Relaxed surfaces of LiNaF2 (P4/mmm)

Miller indices refer to the conventional cell with roughly a = 3.1 Å, c = 4.3 Å. A slab's termination, or an adsorbate's site, needn't be the most stable one. Unless it was free, the lattice is the bulk crystal's, which may come from another functional.

A (110) slab (14 F, 7 Li and 7 Na atoms), relaxed in r2SCAN with the first 12 atoms held:
28
Lattice="4.3578 0 0 0 4.3647 0 0 0 27.9142" pbc="T T F"
Li 0 0 11.775
F 2.179 0 11.775
F 0 2.182 11.775
Na 2.179 2.182 11.775
F 0 0 13.957
Na 2.179 0 13.957
Li 0 2.182 13.957
F 2.179 2.182 13.957
Li 0 0 16.139
F 2.179 0 16.139
F 0 2.182 16.139
Na 2.179 2.182 16.139
F 2.179 0 7.339
Na 2.179 2.182 7.318
Li 0 0 7.722
F 0 2.182 7.669
Na 2.179 0 9.586
Li 0 2.182 9.622
F 2.179 2.182 9.581
F 0 0 9.652
F 0 0 18.262
Na 2.179 0 18.328
Li 0 2.182 18.292
F 2.179 2.182 18.334
Li 0 0 20.192
F 0 2.182 20.245
F 2.179 0 20.575
Na 2.179 2.182 20.597

A (111) slab (14 F, 7 Li and 7 Na atoms), relaxed in r2SCAN with the first 12 atoms held:
28
Lattice="4.3647 0 0 2.1824 4.8737 0 0 0 27.5038" pbc="T T F"
Na 2.182 3.89 11.313
F 4.365 3.89 11.313
Li 2.182 0.965 12.288
F 4.365 0.965 12.288
F 2.182 2.913 13.264
Na 4.365 2.913 13.264
Li 2.182 4.861 14.24
F 4.365 4.861 14.24
Na 2.182 1.936 15.215
F 4.365 1.936 15.215
F 2.182 3.884 16.191
Li 4.365 3.884 16.191
Na 4.365 1.002 7.364
F 2.182 1.252 7.422
Li 2.182 2.6 8.739
F 4.365 2.572 8.817
F 2.182 4.439 9.076
Na 4.365 4.735 9.218
F 2.182 1.784 10.521
Li 4.365 2.043 10.563
F 2.182 0.776 17.109
Na 4.365 0.966 17.122
F 4.365 2.954 18.152
Li 2.182 3.122 18.254
Na 2.182 0.031 19.199
F 4.365 0.08 19.174
Li 4.365 1.861 19.661
F 2.182 2.102 19.825

A (001) slab (8 F, 4 Li and 4 Na atoms), relaxed in r2SCAN with the first 8 atoms held:
16
Lattice="3.0863 0 0 0 3.0863 0 0 0 30.0723" pbc="T T F"
F 0 0 11.768
Na 1.543 1.543 11.768
Li 0 0 13.947
F 1.543 1.543 13.947
F 0 0 16.126
Na 1.543 1.543 16.126
Li 0 0 18.304
F 1.543 1.543 18.304
Na 1.543 1.543 7.411
F 0 0 7.477
Li 0 0 9.585
F 1.543 1.543 9.584
F 0 0 20.471
Na 1.543 1.543 20.485
Li 0 0 22.554
F 1.543 1.543 22.668

A (211) slab (32 F, 16 Li and 16 Na atoms), relaxed in r2SCAN with the first 20 atoms held:
64
Lattice="6.1678 0 0 3.0691 10.2296 0 0 0 25.3466" pbc="T T F"
F 3.084 2.794 11.357
F 6.168 2.794 11.357
F 4.618 7.908 11.357
F 7.702 7.908 11.357
Li 1.544 1.399 12.015
Na 4.628 1.399 12.015
Li 3.079 6.514 12.015
Na 6.163 6.514 12.015
F 0.005 0.004 12.673
F 3.089 0.004 12.673
F 1.539 5.119 12.673
F 4.623 5.119 12.673
Na 3.084 3.725 13.331
Li 6.168 3.725 13.331
Na 4.618 8.839 13.331
Li 7.702 8.839 13.331
F 1.544 2.33 13.989
F 4.628 2.33 13.989
F 3.079 7.445 13.989
F 6.163 7.445 13.989
F 4.426 5.623 7.455
F 6.308 0.846 7.868
Na 6.207 4.512 7.876
Na 7.701 9.678 7.921
F 1.898 3.602 8.504
Li 3.444 4.57 8.457
Li 4.23 9.76 8.523
F 5.834 8.951 8.714
F 2.939 8.296 8.806
F 4.746 3.298 9.098
Na 4.758 7.02 9.111
Na 2.971 1.897 9.287
Li 5.906 1.779 9.433
F 6.552 5.887 9.732
Li 8.043 6.977 9.71
F 4.522 0.472 9.998
F 1.494 0.559 10.246
F 3.237 5.618 10.205
Na 1.516 4.215 10.618
Li 6.06 9.411 10.637
Na 3.022 9.316 10.755
Li 4.509 4.043 10.862
Li 3.203 1.081 14.485
Na 7.759 6.037 14.592
Na 6.197 0.909 14.729
Li 4.722 5.942 14.709
F 6.218 4.565 15.1
F 7.545 9.735 15.142
F 3.19 4.651 15.349
Li 2.738 8.376 15.636
F 4.229 9.467 15.615
Li 1.806 3.344 15.914
Na 4.742 3.226 16.06
F 2.966 1.826 16.249
Na 6.023 8.333 16.236
F 7.842 7.057 16.54
F 4.947 6.403 16.633
F 5.814 1.521 16.842
Li 6.551 5.593 16.824
Li 4.268 0.553 16.89
Na 3.08 5.675 17.426
Na 1.505 0.611 17.471
F 1.404 4.278 17.479
F 6.355 9.73 17.892
